Relaxed point defects in AlHf3N2 (P63/mmc)

Each is one defect in a periodic cell, named by the atoms that it adds and removes. Nearby atoms may have rearranged, and its site needn't be the most stable one. Unless it was free, the lattice is the bulk crystal's, which may come from another functional.

One Hf vacancy (Al18Hf53N36), relaxed in r2SCAN:
107
Lattice="-9.5105 0 0 4.7553 -8.2364 0 0 0 19.6388" pbc="T T T"
Hf -3.202 -5.546 0
Hf 0 -5.491 0.025
Hf 3.202 -5.546 0
Hf -1.553 -2.691 0
Hf 1.553 -2.691 0
Hf -6.404 0 0
Hf -3.107 0 0
N 0 -7.331 1.287
N -4.755 -4.581 1.28
N -1.594 -4.571 1.287
N 1.594 -4.571 1.287
N -6.345 -1.828 1.28
N -3.166 -1.828 1.28
N -3.097 -7.279 1.351
N 3.097 -7.279 1.351
N 0 -1.914 1.351
Hf -4.755 -6.445 2.551
Hf -6.346 -3.664 2.621
Hf -3.164 -3.664 2.621
Hf -7.959 -0.896 2.551
Hf -4.755 -0.909 2.621
Hf -1.552 -0.896 2.551
Hf -1.56 -6.392 2.659
Hf 1.56 -6.392 2.659
Hf 0 -3.689 2.659
Al -6.323 -5.501 4.889
Al -3.187 -5.501 4.889
Al 0 -5.491 4.931
Al -7.926 -2.725 4.889
Al -4.755 -2.745 4.889
Al -1.585 -2.725 4.889
Al -6.358 -0.01 4.889
Al -3.153 -0.01 4.889
Al 0 0 4.88
Hf -4.755 -6.41 7.177
Hf -1.589 -6.408 7.168
Hf 1.589 -6.408 7.168
Hf -6.34 -3.66 7.164
Hf -3.171 -3.66 7.164
Hf 0 -3.656 7.168
Hf -7.929 -0.913 7.177
Hf -4.755 -0.916 7.164
Hf -1.582 -0.913 7.177
N -3.169 -7.32 8.539
N 0 -7.321 8.536
N 3.169 -7.32 8.539
N -4.755 -4.573 8.535
N -1.585 -4.576 8.536
N 1.585 -4.576 8.536
N -6.338 -1.831 8.535
N -3.172 -1.831 8.535
N 0 -1.832 8.539
Hf -3.17 -5.49 9.819
Hf 0 -5.491 9.818
Hf 3.17 -5.49 9.819
Hf -4.755 -2.745 9.821
Hf -1.586 -2.746 9.819
Hf 1.586 -2.746 9.819
Hf -6.339 0 9.819
Hf -3.171 0 9.819
Hf 0 0 9.819
N -4.755 -6.404 11.1
N -1.583 -6.405 11.104
N 1.583 -6.405 11.104
N -6.34 -3.661 11.103
N -3.17 -3.661 11.103
N 0 -3.663 11.104
N -7.924 -0.916 11.1
N -4.755 -0.915 11.103
N -1.587 -0.916 11.1
Hf -3.174 -7.323 12.461
Hf 0 -7.321 12.475
Hf 3.174 -7.323 12.461
Hf -4.755 -4.581 12.471
Hf -1.585 -4.576 12.475
Hf 1.585 -4.576 12.475
Hf -6.345 -1.828 12.471
Hf -3.166 -1.828 12.471
Hf 0 -1.826 12.461
Al -1.602 -8.226 14.75
Al 1.602 -8.226 14.75
Al -3.17 -5.511 14.75
Al 3.17 -5.511 14.75
Al -4.755 -2.745 14.708
Al -1.568 -2.735 14.75
Al 1.568 -2.735 14.75
Al 0 -5.491 14.75
Al 0 0 14.759
Hf 0 -7.328 17.018
Hf -1.591 -4.572 17.018
Hf 1.591 -4.572 17.018
Hf -4.755 -4.547 16.98
Hf -6.315 -1.845 16.98
Hf -3.195 -1.845 16.98
Hf -3.204 -7.341 17.088
Hf 3.204 -7.341 17.088
Hf 0 -1.792 17.088
N -4.755 -6.322 18.288
N -7.853 -0.957 18.288
N -1.658 -0.957 18.288
N -1.59 -6.409 18.359
N 1.59 -6.409 18.359
N -6.349 -3.666 18.352
N -3.161 -3.666 18.352
N 0 -3.655 18.359
N -4.755 -0.905 18.352
Hf -4.755 -2.745 19.613

One N vacancy (Al18Hf54N35), relaxed in r2SCAN:
107
Lattice="-9.5105 0 0 4.7553 -8.2364 0 0 0 19.6388" pbc="T T T"
Hf -3.17 -5.491 0.005
Hf 0 -5.491 0.005
Hf 3.17 -5.491 0.005
Hf -4.755 -2.745 0.004
Hf -1.585 -2.745 0.005
Hf 1.585 -2.745 0.005
Hf -6.34 0 0.004
Hf -3.171 0 0.004
Hf 0 0 0.005
N -3.17 -7.321 1.285
N 0 -7.321 1.285
N 3.17 -7.321 1.285
N -4.755 -4.575 1.285
N -1.585 -4.576 1.286
N 1.585 -4.576 1.286
N -6.341 -1.831 1.285
N -3.17 -1.831 1.285
N 0 -1.83 1.286
Hf -4.755 -6.406 2.643
Hf -1.586 -6.406 2.649
Hf 1.586 -6.406 2.649
Hf -6.34 -3.662 2.649
Hf -3.171 -3.662 2.649
Hf 0 -3.661 2.645
Hf -7.926 -0.914 2.649
Hf -4.755 -0.915 2.642
Hf -1.584 -0.914 2.649
Al -4.755 -8.227 4.918
Al -6.332 -5.496 4.918
Al -3.178 -5.496 4.918
Al 0 -5.482 4.917
Al -4.755 -2.736 4.914
Al -1.577 -2.75 4.917
Al 1.577 -2.75 4.917
Al -6.332 -0.005 4.914
Al -3.178 -0.005 4.914
Hf -4.755 -6.406 7.215
Hf -1.592 -6.405 7.188
Hf 1.592 -6.405 7.188
Hf -6.337 -3.667 7.188
Hf -3.173 -3.667 7.188
Hf 0 -3.661 7.2
Hf -7.93 -0.909 7.188
Hf -4.755 -0.915 7.201
Hf -1.581 -0.909 7.188
N -3.156 -7.33 8.524
N 0 -7.326 8.535
N 3.156 -7.33 8.524
N -4.755 -4.559 8.524
N -1.59 -4.578 8.529
N 1.59 -4.578 8.529
N -6.336 -1.828 8.535
N -3.174 -1.828 8.535
N 0 -1.825 8.529
Hf -1.593 -8.232 9.829
Hf 1.593 -8.232 9.829
Hf -3.137 -5.472 9.777
Hf 0 -5.503 9.838
Hf 3.137 -5.472 9.777
Hf -4.755 -2.754 9.829
Hf -7.915 -2.74 9.838
Hf -1.595 -2.74 9.838
Hf 0 -0.038 9.777
N -1.573 -6.414 11.106
N 1.573 -6.414 11.106
N 0 -3.661 11.12
N -6.34 -3.646 11.106
N -3.171 -3.646 11.106
N -7.913 -0.922 11.106
N -4.755 -0.915 11.106
N -1.598 -0.922 11.106
Hf -1.604 -4.587 12.442
Hf 1.604 -4.587 12.442
Hf 0 -1.808 12.442
Hf -3.154 -7.331 12.451
Hf 0 -7.324 12.466
Hf 3.154 -7.331 12.451
Hf -4.755 -4.557 12.451
Hf -6.338 -1.829 12.466
Hf -3.172 -1.829 12.466
Al -4.755 -8.23 14.732
Al -1.605 -8.225 14.73
Al 1.605 -8.225 14.73
Al -6.335 -5.494 14.732
Al -3.176 -5.494 14.732
Al 0 -5.48 14.727
Al -4.755 -2.769 14.73
Al -1.575 -2.751 14.727
Al 1.575 -2.751 14.727
Hf -3.17 -7.321 17.002
Hf 0 -7.318 16.995
Hf 3.17 -7.321 17.002
Hf -4.755 -4.576 17.002
Hf -1.582 -4.574 17.002
Hf 1.582 -4.574 17.002
Hf -6.343 -1.832 16.995
Hf -3.167 -1.832 16.995
Hf 0 -1.833 17.002
N -4.755 -6.406 18.362
N -1.585 -6.407 18.361
N 1.585 -6.407 18.361
N -6.339 -3.66 18.361
N -3.171 -3.66 18.361
N 0 -3.661 18.362
N -7.925 -0.915 18.361
N -4.755 -0.915 18.356
N -1.586 -0.915 18.361
